Crystal record: VNbP2 (Pmc21)

This crystal was built from VWP2 (Pmc21; itself a constructed crystal) by replacing W by Nb.

Structure relaxed by r2SCAN in a DFT program. Relaxed separately: the hybrid HSE06.

Computing times, on virtual CPUs of a shared AMD EPYC server
Method | k-points | One run
r2SCAN | 12×6×7 | 1.7 min on 1 CPU
r2SCAN+SOC | 12×6×7 | 1.9 min on 2 CPUs
HSE06 | 10×5×6 | 98 s on 4 CPUs
PBEsol+DMFT (w2dynamics) | 10×6×6 | not given
One run is the wall time to compute the 8-atom cell from scratch, at fixed geometry with those k-points, plus any analysis of its bands, orbitals and charges, which differs between methods. DMFT's k-points and times are for primitive cells, which can have fewer atoms, and one run covers its bands and all the iterations of its loop.

The formation energy's elemental references include orthorhombic P. The resistivity is only the part that phonons cause in a perfect, ordered crystal, by the Boltzmann equation with harmonic phonons and no thermal expansion. In tests, half of 74 compounds measured 1.1 to 2 times r2SCAN's value, or 1.2 to 2.1 times PBEsol's, in part from their defects. A quarter measured more, carbides often several times as much, and a few about a third less than was computed. The mean over directions is the inverse of the mean conductivity, and is near a polycrystal's value. HSE06 tends to make a metal's bands too wide and its moments too large, so a GGA is often nearer to measurement.

Formation energy (eV/atom): r2SCAN gives −0.888, HSE06 gives −0.944
Volume per atom (Å³): r2SCAN gives 14.95, HSE06 gives 14.48
Resistivity from phonons at 300 K (mean over directions), in μΩ cm: r2SCAN gives 88.4

It has no band gap in r2SCAN, and the states at the Fermi level are mainly V d and Nb d. It has none in HSE06 either. Dynamical mean-field theory (PBEsol+DMFT in w2dynamics; U = 3 eV and J = 0.48 eV on Nb d; U = 4.9 eV and J = 0.64 eV on V d; a static U of 2 eV on P p) describes the paramagnet at 600 K. Such results depend on U and J, and some true Mott insulators stay metals. The paramagnet is a Fermi liquid. It has a mass enhancement of 1.2 and no large unscreened d moment.

At 0 K, r2SCAN finds no imaginary vibration in a supercell of 128 atoms.

The crystal is orthorhombic (Pmc21). Its primitive cell in JSON:
{"lattice_angstrom": [[3.2878, 0.0, 0.0], [0.0, 6.2633, 0.0], [0.0, 0.0, 5.8066]], "species": ["P", "P", "P", "P", "V", "V", "Nb", "Nb"], "fractional": [[0.0, 0.3042, 0.6909], [0.0, 0.6958, 0.1909], [0.5, 0.1623, 0.2881], [0.5, 0.8377, 0.7881], [0.0, 0.0578, 0.997], [0.0, 0.9422, 0.497], [0.5, 0.4429, 0.9891], [0.5, 0.5571, 0.4891]]}